Relaxed point defects in Nd2CO2N2 (P-3m1)

Each is one defect in a periodic cell, named by the atoms that it adds and removes. Nearby atoms may have rearranged, and its site needn't be the most stable one. Unless it was free, the lattice is the bulk crystal's, which may come from another functional.

O in place of one N atom (C9N17Nd18O19, charge +1), loosely relaxed in r2SCAN:
63
Lattice="5.8551 -3.3805 -8.3412 0 6.7609 -8.3412 5.8551 3.3805 8.3412" pbc="T T T"
O 5.859 3.381 -15.469
O 5.857 1.159 -13.384
O 3.934 4.493 -13.387
O 7.78 4.49 -13.384
Nd 5.857 1.117 -10.997
Nd 3.896 4.509 -11.001
Nd 7.816 4.512 -10.997
N 5.853 3.378 -9.581
C 3.921 -0.023 -8.342
C 7.788 -0.023 -8.341
C 1.942 3.406 -8.342
C 5.856 3.379 -8.35
C 9.769 3.406 -8.342
C 3.875 6.756 -8.341
C 7.835 6.756 -8.342
N 3.936 -0.019 -7.109
N 7.78 -0.02 -7.108
N 1.953 3.416 -7.109
N 5.858 3.38 -7.117
N 9.765 3.417 -7.109
N 3.875 6.746 -7.108
N 7.842 6.746 -7.109
Nd 3.908 2.263 -5.698
Nd 7.799 2.262 -5.696
Nd 5.855 5.627 -5.693
Nd 5.856 -1.068 -5.612
Nd 2.01 5.604 -5.614
Nd 9.698 5.607 -5.613
O 1.967 1.132 -5.065
O 9.745 1.133 -5.064
O 5.855 7.874 -5.062
O 5.854 1.14 -5.016
O 3.916 4.5 -5.017
O 7.795 4.499 -5.017
O 5.853 -1.109 -3.279
O 3.909 2.255 -3.32
O 7.801 2.256 -3.319
O 1.966 5.624 -3.279
O 5.855 5.627 -3.319
O 9.741 5.622 -3.278
Nd 1.986 1.145 -2.722
Nd 9.724 1.143 -2.718
Nd 5.856 7.842 -2.721
Nd 5.858 1.14 -2.632
Nd 3.921 4.5 -2.639
Nd 7.791 4.501 -2.64
N 3.875 0.006 -1.232
N 7.829 0.006 -1.232
N 1.942 3.353 -1.232
N 5.852 3.379 -1.221
N 9.762 3.353 -1.232
N 3.919 6.777 -1.233
N 7.785 6.777 -1.232
C 5.855 3.38 0.011
N 5.858 3.381 1.242
Nd 3.897 2.246 2.646
Nd 7.812 2.246 2.652
Nd 5.856 5.642 2.65
O 3.912 2.26 5.02
O 7.795 2.259 5.024
O 5.852 5.622 5.023
N 5.853 3.378 7.149
C 5.856 3.38 8.336

O in place of one Nd atom (C9N18Nd17O19, charge +1), loosely relaxed in r2SCAN:
63
Lattice="5.8551 -3.3805 -8.3412 0 6.7609 -8.3412 5.8551 3.3805 8.3412" pbc="T T T"
N 5.843 2.913 -15.57
O 5.844 1.126 -13.308
O 3.74 4.423 -13.3
O 7.994 4.406 -13.293
Nd 7.888 4.486 -11.05
Nd 5.851 1.124 -10.973
Nd 3.839 4.5 -11.049
N 5.847 3.531 -9.578
C 5.847 3.4 -8.351
C 3.939 6.73 -8.355
C 7.763 6.73 -8.356
C 9.746 3.369 -8.342
N 3.528 0.237 -7.208
N 8.171 0.232 -7.207
N 1.957 3.35 -7.111
N 5.847 3.265 -7.122
N 9.734 3.346 -7.112
N 3.928 6.748 -7.129
N 7.778 6.748 -7.13
Nd 3.838 2.243 -5.688
Nd 7.857 2.246 -5.699
Nd 5.85 5.643 -5.683
Nd 1.928 5.665 -5.65
Nd 9.771 5.664 -5.661
O 3.898 4.493 -5.053
O 7.803 4.49 -5.055
O 1.94 1.178 -4.973
O 9.754 1.177 -4.972
O 5.855 7.887 -5.041
O 5.922 -0.557 -4.867
O 5.837 0.852 -4.908
O 5.867 -0.939 -3.485
O 7.718 2.245 -3.32
O 3.981 2.26 -3.315
O 1.939 5.612 -3.253
O 5.847 5.647 -3.327
O 9.753 5.626 -3.258
Nd 3.899 4.53 -2.691
Nd 7.796 4.527 -2.706
Nd 5.851 7.901 -2.685
Nd 9.754 1.149 -2.648
Nd 1.955 1.153 -2.646
Nd 5.848 1.278 -2.415
N 3.953 -0.039 -1.251
N 7.747 -0.039 -1.252
N 1.965 3.354 -1.282
N 9.722 3.357 -1.284
N 5.851 3.463 -1.191
N 3.906 6.772 -1.233
N 7.809 6.763 -1.233
C 2.132 3.478 -0.063
C 9.56 3.483 -0.065
C 5.853 9.949 -0.075
C 5.852 3.456 0.046
C 7.812 6.745 -0.001
N 5.855 3.437 1.268
Nd 3.884 2.264 2.693
Nd 7.825 2.267 2.688
Nd 5.844 5.662 2.717
O 3.935 2.3 5.079
O 7.778 2.294 5.079
O 5.85 5.651 5.079
N 5.864 3.445 7.058

O in place of one Nd atom (C9N18Nd17O19, charge -3), relaxed in r2SCAN:
63
Lattice="5.8551 -3.3805 -8.3412 0 6.7609 -8.3412 5.8551 3.3805 8.3412" pbc="T T T"
N 5.86 2.89 -15.587
O 5.877 1.102 -13.336
O 3.735 4.347 -13.321
O 8.013 4.418 -13.298
Nd 3.957 4.498 -11.075
O 5.947 5.538 -11.126
Nd 5.869 1.087 -10.989
Nd 7.876 4.486 -11.021
N 5.857 3.17 -9.499
C 5.861 3.272 -8.28
C 1.967 3.38 -8.344
N 3.331 0.359 -7.361
N 8.224 0.215 -7.224
N 9.722 3.329 -7.091
N 1.95 3.394 -7.115
N 7.79 6.725 -7.098
N 3.971 6.753 -7.104
N 5.869 3.376 -7.048
Nd 3.852 2.232 -5.691
Nd 7.831 2.206 -5.694
Nd 5.88 5.642 -5.667
Nd 9.788 5.635 -5.67
Nd 1.944 5.681 -5.655
O 5.862 1.1 -5.073
O 9.78 1.147 -4.998
O 1.894 1.174 -4.994
O 3.915 4.538 -5.037
O 7.821 4.466 -5.039
O 5.918 7.91 -5.04
O 4.714 0.228 -4.754
O 7.772 2.211 -3.349
O 3.909 2.34 -3.286
O 1.96 5.6 -3.27
O 5.892 5.645 -3.32
O 9.775 5.578 -3.284
Nd 5.81 1.027 -2.694
Nd 9.782 1.129 -2.659
Nd 1.97 1.16 -2.667
Nd 3.926 4.518 -2.678
Nd 7.825 4.465 -2.694
Nd 5.924 7.918 -2.689
N 9.779 3.325 -1.363
N 1.95 3.366 -1.291
N 3.826 0.083 -1.215
N 7.947 0.093 -1.207
N 5.885 3.363 -1.234
N 7.837 6.748 -1.235
N 3.985 6.766 -1.207
C 9.492 3.527 -0.174
C 2.151 3.475 -0.075
C 5.876 9.926 -0.091
C 3.9 0.038 0.009
C 7.869 0.028 0.014
C 5.871 3.384 0.001
C 3.925 6.736 0.022
N 5.855 3.402 1.229
Nd 3.911 2.252 2.682
Nd 7.924 2.288 2.675
Nd 5.853 5.639 2.673
O 5.857 5.625 5.024
O 3.982 2.268 5.058
O 7.84 2.297 5.056
N 5.892 3.419 7.037

O in place of one Nd atom (C9N18Nd17O19, charge -5), relaxed in r2SCAN:
63
Lattice="5.8551 -3.3805 -8.3412 0 6.7609 -8.3412 5.8551 3.3805 8.3412" pbc="T T T"
N 5.91 2.852 -15.604
O 5.893 1.096 -13.356
O 6.022 5.533 -11.314
Nd 3.965 4.657 -11.229
Nd 7.88 4.464 -11.076
Nd 5.88 1.084 -11.017
N 5.935 3.213 -9.582
C 5.916 3.336 -8.361
C 7.872 6.726 -8.362
C 3.923 6.746 -8.313
N 3.501 0.235 -7.286
N 8.294 0.216 -7.265
N 1.975 3.36 -7.132
N 9.779 3.371 -7.134
N 5.901 3.455 -7.135
N 3.985 6.715 -7.086
N 7.763 6.682 -7.135
Nd 7.86 2.229 -5.701
Nd 1.984 5.615 -5.687
Nd 5.889 5.612 -5.687
Nd 9.804 5.603 -5.702
Nd 3.923 2.083 -5.596
O 1.801 1.214 -5.074
O 5.968 1.365 -5.11
O 3.937 4.488 -5.058
O 9.608 7.671 -5.11
O 5.888 7.865 -5.059
O 9.806 1.108 -5.013
O 7.841 4.486 -5.05
O 2.193 7.747 -5.02
O 3.839 0.036 -4.06
O 7.859 2.235 -3.319
O 1.969 5.575 -3.32
O 5.898 5.607 -3.338
O 9.799 5.591 -3.32
O 3.906 2.426 -3.24
Nd 5.752 0.993 -2.891
Nd 2.072 1.055 -2.754
Nd 9.805 1.124 -2.677
Nd 3.929 4.532 -2.689
Nd 7.861 4.474 -2.707
Nd 5.846 7.852 -2.69
N 1.936 3.347 -1.313
N 9.81 3.348 -1.338
N 5.907 3.409 -1.252
N 7.806 6.697 -1.252
N 3.859 0.018 -1.193
N 7.987 0.005 -1.241
N 3.926 6.745 -1.244
C 2.178 3.466 -0.108
C 9.588 3.478 -0.128
C 5.892 9.901 -0.107
C 5.896 3.389 -0.02
C 3.925 6.749 -0.016
C 7.82 6.719 -0.02
N 5.883 3.373 1.209
Nd 5.833 5.645 2.65
Nd 3.936 2.233 2.655
Nd 7.964 2.324 2.746
O 3.963 2.265 5.022
O 5.867 5.624 5.012
O 7.657 2.164 5.098
N 5.873 3.405 7.028

O in place of one Nd atom (C9N18Nd17O19, charge -2, atomic moments summing to 0.9 μB), loosely relaxed in r2SCAN:
63
Lattice="5.8551 -3.3805 -8.3412 0 6.7609 -8.3412 5.8551 3.3805 8.3412" pbc="T T T"
N 5.876 2.875 -15.6
O 5.876 1.099 -13.328
O 3.723 4.383 -13.316
O 7.984 4.403 -13.326
Nd 3.925 4.497 -11.061
Nd 7.812 4.496 -11.075
Nd 5.879 1.087 -10.994
N 5.865 3.272 -9.526
C 5.87 3.283 -8.301
N 3.363 0.3 -7.326
N 8.231 0.24 -7.248
N 5.877 3.296 -7.063
N 9.78 3.349 -7.118
N 1.982 3.354 -7.11
N 3.966 6.718 -7.09
N 7.781 6.719 -7.101
Nd 3.841 2.215 -5.712
Nd 7.927 2.249 -5.747
Nd 5.865 5.622 -5.669
Nd 1.942 5.66 -5.663
Nd 9.815 5.667 -5.676
O 5.089 0.019 -5.301
O 5.961 1.049 -5.087
O 7.842 4.486 -5.055
O 1.927 1.146 -4.982
O 9.803 1.143 -5.005
O 3.909 4.471 -5.043
O 5.878 7.88 -5.033
O 7.748 2.209 -3.383
O 3.976 2.204 -3.346
O 1.966 5.589 -3.275
O 5.872 5.611 -3.328
O 9.779 5.583 -3.278
O 5.87 -1.126 -2.979
Nd 9.784 1.117 -2.667
Nd 3.914 4.471 -2.698
Nd 7.822 4.479 -2.699
Nd 5.873 7.89 -2.679
Nd 1.954 1.122 -2.647
Nd 5.867 1.065 -2.562
N 9.758 3.32 -1.35
N 1.981 3.337 -1.314
N 3.838 0.063 -1.202
N 7.897 0.073 -1.214
N 5.879 3.355 -1.224
N 3.938 6.73 -1.238
N 7.799 6.721 -1.231
C 9.502 3.492 -0.153
C 2.171 3.474 -0.097
C 5.867 9.911 -0.102
C 3.9 0.009 0.023
C 7.841 0.015 0.013
C 5.87 3.377 0.013
C 3.931 6.727 -0.008
C 7.818 6.726 0
N 5.86 3.392 1.238
Nd 3.879 2.235 2.674
Nd 7.862 2.25 2.681
Nd 5.878 5.642 2.677
O 5.868 5.618 5.034
O 3.936 2.261 5.052
O 7.797 2.266 5.064
N 5.857 3.404 7.025

O in place of one Nd atom (C9N18Nd17O19, charge -4, atomic moments summing to 0.9 μB), relaxed in r2SCAN:
63
Lattice="5.8551 -3.3805 -8.3412 0 6.7609 -8.3412 5.8551 3.3805 8.3412" pbc="T T T"
N 5.912 2.853 -15.588
O 5.898 1.076 -13.34
Nd 3.953 4.585 -11.182
Nd 7.843 4.484 -11.094
Nd 5.878 1.098 -11.002
N 5.877 3.297 -9.612
C 5.891 3.371 -8.385
C 3.938 6.74 -8.352
C 7.831 6.73 -8.385
N 3.465 0.255 -7.29
N 8.295 0.217 -7.249
N 5.908 3.441 -7.156
N 7.78 6.685 -7.156
N 1.981 3.338 -7.125
N 9.824 3.344 -7.134
N 3.998 6.708 -7.124
Nd 7.875 2.229 -5.701
Nd 1.985 5.614 -5.682
Nd 5.896 5.609 -5.686
Nd 9.815 5.587 -5.699
Nd 3.944 2.123 -5.634
O 5.971 1.4 -5.075
O 3.944 4.481 -5.054
O 9.582 7.652 -5.07
O 5.898 7.864 -5.052
O 9.824 1.112 -4.997
O 1.87 1.17 -4.984
O 7.846 4.483 -5.049
O 2.199 7.744 -5.025
O 3.917 -0.008 -4.25
O 7.867 2.242 -3.306
O 1.971 5.58 -3.305
O 5.892 5.61 -3.328
O 9.795 5.586 -3.304
O 3.879 2.356 -3.246
O 5.964 -1.194 -3.108
Nd 5.81 1.041 -2.844
Nd 1.99 1.103 -2.67
Nd 9.795 1.119 -2.661
Nd 3.926 4.508 -2.688
Nd 7.853 4.478 -2.698
Nd 5.863 7.865 -2.686
N 7.887 0.014 -1.271
N 9.809 3.348 -1.333
N 1.928 3.357 -1.296
N 3.874 0.014 -1.235
N 5.893 3.381 -1.245
N 3.925 6.742 -1.249
N 7.818 6.72 -1.246
C 2.175 3.471 -0.09
C 9.57 3.489 -0.127
C 5.888 9.903 -0.089
C 5.901 3.379 -0.012
C 3.947 6.733 -0.019
C 7.828 6.719 -0.013
N 5.907 3.378 1.217
Nd 3.937 2.232 2.658
Nd 7.938 2.281 2.708
Nd 5.873 5.622 2.671
O 3.957 2.261 5.035
O 5.873 5.622 5.038
O 7.703 2.221 5.096
N 5.863 3.409 7.045

O in place of one C atom (C8N18Nd18O19, charge +2), loosely relaxed in r2SCAN:
63
Lattice="5.8551 -3.3805 -8.3412 0 6.7609 -8.3412 5.8551 3.3805 8.3412" pbc="T T T"
N 5.865 3.375 -15.481
O 5.859 1.165 -13.377
O 3.94 4.493 -13.378
O 7.774 4.488 -13.373
Nd 5.862 1.116 -10.985
Nd 3.893 4.51 -10.978
Nd 7.822 4.506 -10.974
N 5.852 3.378 -9.596
C 5.856 3.379 -8.365
C 3.929 -0.043 -8.341
C 1.928 3.421 -8.341
C 3.856 6.759 -8.34
N 3.947 -0.033 -7.109
N 7.767 -0.033 -7.108
N 1.946 3.431 -7.109
N 5.859 3.379 -7.133
N 9.771 3.435 -7.11
N 3.859 6.743 -7.107
N 7.86 6.745 -7.11
Nd 3.922 2.271 -5.723
Nd 7.788 2.267 -5.726
Nd 5.856 5.61 -5.722
Nd 5.86 -1.038 -5.582
Nd 2.036 5.588 -5.579
Nd 9.675 5.589 -5.578
O 1.982 1.143 -5.087
O 9.735 1.143 -5.085
O 5.854 7.861 -5.078
O 5.857 1.146 -5.008
O 3.925 4.497 -5.009
O 7.789 4.494 -5.006
O 5.855 -1.098 -3.26
O 3.923 2.267 -3.335
O 7.782 2.269 -3.334
O 1.973 5.619 -3.26
O 5.852 5.605 -3.332
O 9.731 5.614 -3.257
Nd 2.036 1.172 -2.766
Nd 9.677 1.167 -2.765
Nd 5.856 7.784 -2.759
Nd 5.853 1.148 -2.613
Nd 3.92 4.498 -2.619
Nd 7.785 4.501 -2.618
N 3.852 0.014 -1.231
N 7.853 0.016 -1.234
N 1.939 3.325 -1.232
N 9.766 3.328 -1.233
N 5.852 3.379 -1.211
N 3.943 6.793 -1.234
N 7.765 6.792 -1.233
O 0 0 -0.001
C 7.856 0 -0.002
C 1.926 3.336 0.001
C 5.856 3.38 0.021
C 3.929 6.804 -0.002
N 5.859 3.381 1.252
Nd 3.892 2.25 2.631
Nd 7.812 2.251 2.637
Nd 5.858 5.645 2.644
O 3.933 2.273 5.03
O 7.773 2.269 5.033
O 5.847 5.599 5.036
N 5.846 3.385 7.137

N in place of one Nd atom (C9N19Nd17O18, charge +2), loosely relaxed in r2SCAN:
63
Lattice="5.8551 -3.3805 -8.3412 0 6.7609 -8.3412 5.8551 3.3805 8.3412" pbc="T T T"
N 5.83 2.947 -15.607
O 5.833 1.107 -13.306
O 7.864 4.468 -13.236
Nd 5.877 1.094 -10.977
Nd 7.918 4.441 -10.982
Nd 3.77 4.412 -10.656
N 5.868 3.452 -9.522
C 5.865 3.31 -8.296
C 3.9 6.755 -8.303
C 7.874 6.779 -8.282
N 8.177 0.239 -7.272
N 3.375 0.291 -7.335
N 5.85 3.178 -7.07
N 1.906 3.362 -7.083
N 9.766 3.367 -7.112
N 3.889 6.767 -7.08
N 7.971 6.861 -7.055
Nd 7.916 2.215 -5.764
Nd 3.787 2.269 -5.771
Nd 9.836 5.549 -5.784
Nd 5.855 5.631 -5.704
Nd 1.892 5.706 -5.658
O 5.673 0.22 -5.243
O 4.538 -1.661 -5.129
O 3.877 4.496 -5.096
O 7.863 4.468 -5.125
O 5.851 7.919 -5.092
O 1.923 1.142 -4.984
O 9.762 1.157 -4.956
N 5.328 -0.816 -4.657
O 5.733 -0.998 -3.432
O 4.119 2.146 -3.424
O 7.613 2.172 -3.412
O 5.865 5.627 -3.398
O 9.736 5.825 -3.424
O 1.961 5.608 -3.261
Nd 7.805 4.501 -2.782
Nd 1.975 1.108 -2.66
Nd 3.909 4.481 -2.734
Nd 5.879 7.887 -2.729
Nd 9.784 1.127 -2.632
Nd 5.881 1.317 -2.25
N 2.039 3.305 -1.356
N 9.69 3.416 -1.397
N 7.76 -0.059 -1.167
N 3.923 -0.023 -1.201
N 5.883 3.503 -1.186
N 3.959 6.721 -1.236
N 7.752 6.693 -1.203
C 9.468 3.539 -0.18
C 2.174 3.456 -0.13
C 5.895 9.917 -0.124
C 3.936 6.733 -0.008
C 7.75 6.71 0.036
C 5.866 3.476 0.053
N 5.844 3.426 1.273
Nd 7.731 2.35 2.578
Nd 3.806 2.267 2.684
Nd 5.829 5.644 2.715
O 7.978 2.128 4.917
O 3.932 2.251 5.082
O 5.871 5.622 5.062
N 5.956 3.346 6.99

N in place of one Nd atom (C9N19Nd17O18, charge -6), loosely relaxed in r2SCAN:
63
Lattice="5.8551 -3.3805 -8.3412 0 6.7609 -8.3412 5.8551 3.3805 8.3412" pbc="T T T"
N 5.897 2.909 -15.573
O 5.9 1.108 -13.364
O 7.985 4.386 -13.357
Nd 3.849 4.702 -11.279
Nd 7.888 4.418 -11.057
O 5.96 5.378 -11.075
Nd 5.902 1.072 -11.023
N 6.301 2.967 -9.426
C 7.867 6.637 -8.428
C 6.076 3.213 -8.253
C 3.876 6.761 -8.282
N 8.331 0.234 -7.295
N 3.437 0.296 -7.336
N 1.924 3.417 -7.178
N 7.738 6.496 -7.215
N 9.775 3.373 -7.15
N 5.863 3.452 -7.062
N 3.973 6.722 -7.056
Nd 7.874 2.238 -5.693
Nd 1.99 5.614 -5.694
Nd 5.896 5.617 -5.686
Nd 9.797 5.579 -5.705
Nd 3.984 2.044 -5.582
O 6.048 1.26 -5.172
O 1.815 1.327 -5.096
O 3.945 4.491 -5.06
O 9.431 7.601 -5.139
O 5.86 7.873 -5.079
O 9.804 1.107 -5.018
O 7.851 4.481 -5.036
N 3.847 0.008 -4.111
O 1.992 5.553 -3.357
O 5.92 5.625 -3.353
O 7.856 2.254 -3.32
O 9.83 5.59 -3.296
O 4.008 2.444 -3.199
Nd 5.723 0.862 -2.96
Nd 2.102 1.095 -2.77
Nd 9.795 1.127 -2.692
Nd 3.964 4.544 -2.7
Nd 7.868 4.487 -2.71
Nd 5.806 7.859 -2.711
N 9.832 3.337 -1.357
N 8.004 0.016 -1.298
N 1.974 3.336 -1.339
N 3.936 6.756 -1.257
N 7.816 6.758 -1.297
N 3.779 0.041 -1.155
N 5.949 3.607 -1.187
C 9.569 3.503 -0.162
C 2.216 3.47 -0.137
C 7.799 6.779 -0.064
C 5.849 9.931 -0.083
C 5.91 3.491 0.034
C 3.926 6.755 -0.03
N 5.866 3.379 1.259
Nd 5.825 5.667 2.644
Nd 3.91 2.231 2.657
Nd 7.955 2.414 2.752
O 3.931 2.265 5.006
O 5.853 5.633 5.001
O 7.539 2.253 5.096
N 5.803 3.41 7.05

N in place of one Nd atom (C9N19Nd17O18, charge -3, atomic moments summing to 0.8 μB), relaxed in r2SCAN:
63
Lattice="5.8551 -3.3805 -8.3412 0 6.7609 -8.3412 5.8551 3.3805 8.3412" pbc="T T T"
N 5.851 2.923 -15.622
O 5.851 1.103 -13.391
O 3.735 4.414 -13.322
Nd 7.876 4.421 -11.069
Nd 3.818 4.459 -11.065
Nd 5.843 1.091 -11.045
O 6.095 5.753 -10.188
N 5.767 3.134 -9.592
C 5.81 3.273 -8.376
N 3.506 0.215 -7.285
N 8.194 0.217 -7.28
N 1.935 3.357 -7.178
N 5.849 3.41 -7.151
N 9.783 3.374 -7.159
N 3.941 6.738 -7.152
N 7.763 6.723 -7.076
Nd 3.925 2.202 -5.714
Nd 7.785 2.217 -5.717
Nd 5.85 5.63 -5.733
Nd 1.928 5.652 -5.721
Nd 9.772 5.672 -5.712
O 9.785 1.136 -5.058
O 3.89 4.486 -5.091
O 7.806 4.498 -5.091
O 5.837 7.898 -5.081
O 1.934 1.129 -5.042
O 5.857 1.345 -4.993
O 2.154 7.753 -5.001
O 5.843 5.63 -3.38
O 3.871 2.265 -3.316
O 7.837 2.277 -3.344
O 1.949 5.58 -3.328
O 9.737 5.592 -3.344
N 5.841 -1.142 -3.2
Nd 1.924 1.128 -2.699
Nd 5.856 1.222 -2.708
Nd 9.803 1.158 -2.707
Nd 3.89 4.489 -2.737
Nd 7.809 4.496 -2.739
Nd 5.837 7.896 -2.734
N 9.782 3.389 -1.355
N 3.657 0.039 -1.251
N 1.918 3.358 -1.346
N 5.84 3.436 -1.283
N 3.931 6.717 -1.278
N 7.763 6.736 -1.297
N 8.125 0.367 -1.126
C 2.12 3.473 -0.13
C 9.58 3.486 -0.137
C 7.777 6.738 -0.062
C 5.856 9.934 -0.131
C 3.8 0.009 -0.035
C 5.851 3.415 -0.048
C 3.929 6.736 -0.043
C 7.949 0.164 0.06
N 5.861 3.395 1.177
Nd 7.842 2.245 2.635
Nd 3.858 2.253 2.631
Nd 5.859 5.632 2.627
O 3.907 2.27 5.03
O 7.751 2.253 5.004
O 5.869 5.636 4.964
N 5.862 3.402 6.993

N in place of one Nd atom (C9N19Nd17O18, charge -5, atomic moments summing to 0.7 μB), relaxed in r2SCAN:
63
Lattice="5.8551 -3.3805 -8.3412 0 6.7609 -8.3412 5.8551 3.3805 8.3412" pbc="T T T"
N 5.921 2.843 -15.594
O 5.903 1.084 -13.343
Nd 3.951 4.646 -11.218
Nd 7.863 4.473 -11.089
Nd 5.876 1.096 -11.01
N 5.921 3.249 -9.602
C 5.93 3.361 -8.379
C 7.861 6.705 -8.378
C 3.929 6.745 -8.32
N 8.306 0.213 -7.253
N 3.409 0.288 -7.332
N 5.941 3.468 -7.154
N 7.774 6.647 -7.152
N 1.963 3.356 -7.122
N 9.811 3.353 -7.137
N 4 6.707 -7.093
Nd 7.884 2.236 -5.702
Nd 1.993 5.606 -5.681
Nd 5.9 5.608 -5.679
Nd 9.813 5.577 -5.7
Nd 3.935 2.07 -5.615
O 5.997 1.403 -5.107
O 9.596 7.629 -5.104
O 9.819 1.105 -5.003
O 1.815 1.203 -5.004
O 3.948 4.49 -5.046
O 7.848 4.483 -5.04
O 2.2 7.744 -5.029
O 5.892 7.856 -5.045
N 3.899 -0.002 -4.239
O 7.871 2.244 -3.313
O 1.972 5.577 -3.315
O 5.9 5.605 -3.325
O 9.796 5.58 -3.311
O 3.872 2.402 -3.218
O 6.004 -1.215 -3.041
Nd 5.757 1.012 -2.882
Nd 2.02 1.084 -2.702
Nd 9.794 1.122 -2.67
Nd 3.929 4.524 -2.687
Nd 7.859 4.473 -2.699
Nd 5.849 7.852 -2.686
N 9.822 3.341 -1.352
N 7.953 0 -1.26
N 1.918 3.358 -1.296
N 3.854 0.023 -1.2
N 5.899 3.406 -1.243
N 3.916 6.745 -1.248
N 7.799 6.7 -1.241
C 9.549 3.502 -0.157
C 2.175 3.47 -0.093
C 5.889 9.901 -0.093
C 5.891 3.395 -0.011
C 3.935 6.739 -0.02
C 7.81 6.718 -0.01
N 5.881 3.387 1.218
Nd 3.948 2.23 2.661
Nd 7.983 2.317 2.727
Nd 5.855 5.633 2.668
O 3.961 2.261 5.028
O 5.865 5.626 5.036
O 7.659 2.201 5.125
N 5.856 3.416 7.045

N in place of one C atom (C8N19Nd18O18, charge +1), loosely relaxed in r2SCAN:
63
Lattice="5.8551 -3.3805 -8.3412 0 6.7609 -8.3412 5.8551 3.3805 8.3412" pbc="T T T"
N 5.859 3.381 -15.504
O 5.855 1.15 -13.374
O 3.923 4.499 -13.376
O 7.787 4.495 -13.371
Nd 5.862 1.112 -10.995
Nd 3.897 4.51 -10.997
Nd 7.823 4.51 -10.99
N 5.852 3.378 -9.583
C 5.855 3.379 -8.352
C 3.918 -0.025 -8.341
C 1.939 3.405 -8.341
C 3.875 6.76 -8.341
N 3.932 -0.018 -7.109
N 7.784 -0.019 -7.108
N 1.953 3.412 -7.109
N 5.858 3.381 -7.12
N 9.767 3.413 -7.109
N 3.878 6.748 -7.108
N 7.84 6.75 -7.11
Nd 3.914 2.26 -5.704
Nd 7.796 2.259 -5.706
Nd 5.858 5.627 -5.703
Nd 5.857 -1.071 -5.618
Nd 1.997 5.609 -5.618
Nd 9.709 5.609 -5.616
O 1.968 1.134 -5.066
O 9.742 1.135 -5.065
O 5.855 7.872 -5.06
O 5.855 1.138 -5.019
O 3.912 4.501 -5.019
O 7.797 4.499 -5.02
O 5.855 -1.113 -3.278
O 3.914 2.26 -3.325
O 7.798 2.259 -3.324
O 1.965 5.626 -3.277
O 5.854 5.62 -3.324
O 9.745 5.623 -3.274
Nd 9.718 1.147 -2.726
Nd 1.997 1.155 -2.726
Nd 5.851 7.831 -2.727
Nd 5.856 1.138 -2.636
Nd 3.913 4.502 -2.637
Nd 7.794 4.502 -2.641
N 3.872 0.01 -1.232
N 7.833 0.011 -1.233
N 1.944 3.347 -1.232
N 9.759 3.348 -1.233
N 5.853 3.379 -1.222
N 3.926 6.778 -1.232
N 7.781 6.778 -1.232
N 0.001 0 0.001
C 7.837 0 -0.001
C 1.937 3.355 0.001
C 5.856 3.38 0.01
C 3.919 6.786 0
N 5.859 3.381 1.241
Nd 3.897 2.249 2.647
Nd 7.809 2.247 2.649
Nd 5.853 5.642 2.654
O 3.919 2.266 5.029
O 7.788 2.263 5.031
O 5.851 5.613 5.032
N 5.853 3.378 7.164

Nd in place of one O atom (C9N18Nd19O17, charge -3, atomic moments summing to 1.1 μB), relaxed in r2SCAN:
63
Lattice="5.8551 -3.3805 -8.3412 0 6.7609 -8.3412 5.8551 3.3805 8.3412" pbc="T T T"
N 5.741 3.34 -15.508
O 5.782 1.088 -13.408
O 7.659 4.51 -13.414
O 3.97 4.54 -13.316
Nd 8.035 4.282 -11.184
Nd 5.804 1.145 -10.992
Nd 3.852 4.472 -10.961
N 5.854 3.403 -9.478
Nd 6.426 5.761 -9.04
C 11.647 6.718 -8.398
C 5.923 3.588 -8.152
C 4.324 6.566 -8.156
N 1.879 3.303 -7.158
N 3.877 -0.035 -7.145
N 7.809 -0.028 -7.146
N 5.742 2.849 -7.099
N 9.754 3.34 -7.137
N 7.881 6.664 -7.085
N 3.571 6.849 -7.128
Nd 5.707 5.594 -5.873
Nd 5.825 -1.134 -5.784
Nd 7.729 2.236 -5.764
Nd 1.936 5.625 -5.779
Nd 3.903 2.173 -5.737
Nd 9.7 5.629 -5.708
O 9.738 1.111 -5.093
O 3.825 4.404 -5.147
O 7.776 4.496 -5.129
O 5.871 7.886 -5.144
O 5.831 0.995 -4.964
O 1.9 1.068 -5.021
O 7.787 2.31 -3.428
O 1.857 5.486 -3.384
O 5.872 5.575 -3.405
O 3.866 2.25 -3.332
O 9.715 5.639 -3.336
Nd 3.89 4.539 -2.795
Nd 7.774 4.514 -2.758
Nd 5.798 7.823 -2.798
Nd 1.968 1.072 -2.657
Nd 9.724 1.161 -2.705
Nd 5.846 1.298 -2.691
N 1.959 3.37 -1.264
N 5.809 3.491 -1.271
N 9.742 3.47 -1.258
N 3.965 6.699 -1.254
N 7.73 6.729 -1.278
N 4.167 -0.114 -1.15
N 8.041 0.833 -0.982
C 1.957 3.363 -0.035
C 5.817 3.435 -0.04
C 9.734 3.407 -0.033
C 3.926 6.713 -0.021
C 7.735 6.706 -0.046
C 8.057 0.776 0.305
N 5.819 3.39 1.189
Nd 3.857 2.155 2.597
Nd 7.815 2.204 2.596
Nd 5.827 5.602 2.691
O 7.791 2.206 5.042
O 3.904 2.324 5.002
O 5.869 5.625 5.061
N 5.843 3.338 7.057
